Tetragonal Sr3PbBa2B2N6 from first principles

Sr3PbBa2B2N6 was modelled from Sr2CaBN3 (P4/mmm; itself a constructed crystal) by replacing Ca by Ba, then replacing 25% of the Sr by Pb in an ordered pattern.

How was it computed?
We optimised the atoms and lattice with plane-wave r2SCAN in VASP, keeping the symmetry. We then ran the hybrid HSE06 (VASP) on the result. For comparison we relaxed it with PBEsol (VASP).

Computing times, on virtual CPUs of a shared Intel Xeon server
Method | k-points | One run
r2SCAN (VASP) | 4×4×4 | 5.1 min on 2 CPUs
PBEsol (VASP) | 4×4×4 | 4.7 min on 1 CPU
HSE06 (VASP) | 3×3×3 | 5.9 min on 16 CPUs
One run is the wall time to compute the 14-atom cell from scratch, at fixed geometry with those k-points, plus any analysis of its bands, orbitals and charges, which differs between methods.

Spin-orbit coupling is left out of the properties listed below, though the crystal holds Pb. Optical values are for the mean permittivity over polarisations, from direct transitions, broadened by 0.1 eV or more, and lack excitons, local fields and phonons. They have a k-mesh of their own (6×6×6), which can leave them a few per cent off. For HSE06 they come from the transitions of r2SCAN, all moved by the difference between the direct gaps, which can jump by a few tenths of an eV where that gap changes its k-point or its bands. The onset of absorption is not the band gap. In tests on known crystals, it was typically 23% too low in PBEsol and 8% too low in r2SCAN, but 9% too high with the hybrid HSE06.

Where are the atoms?
data_Sr3PbBa2B2N6
_symmetry_space_group_name_H-M 'I4mm'
_symmetry_Int_Tables_number 107
_cell_length_a 5.647
_cell_length_b 5.647
_cell_length_c 16.7
_cell_angle_alpha 90
_cell_angle_beta 90
_cell_angle_gamma 90
loop_
_atom_site_label
_atom_site_fract_x
_atom_site_fract_y
_atom_site_fract_z
B1 0 0.5 0.249
N1 0 0 0.0097
N2 0 0 0.4964
N3 0 0.5 0.1681
N4 0 0.5 0.3298
Ba1 0 0.5 0.0033
Pb1 0 0 0.1415
Sr1 0 0 0.6425
Sr2 0 0 0.3485
Sr3 0 0 0.8611

What does the calculation predict?
Property | r2SCAN | HSE06 | PBEsol
Band gap (eV) | 0.89 | 1.50 | 0.56
Formation energy (eV/atom) | −0.901 | n/a | −0.786
Volume per atom (Å³) | 19.02 | n/a | 18.49
Onset of strong absorption (10 per μm), in eV | 2.25 | 2.80 | 1.93

In r2SCAN the valence edge is mainly N p; the conduction edge is mainly Sr d and Ba d.

What is known of its stability?
At 0 K, the machine-learned potential PET-MAD-S 1.6 finds it unstable, with imaginary vibration at the zone centre (down to 88i cm⁻¹). Its r2SCAN energy of mixing from Sr2BaBN3 and Pb2BaBN3 in the P4/mmm structure is −37 meV/atom.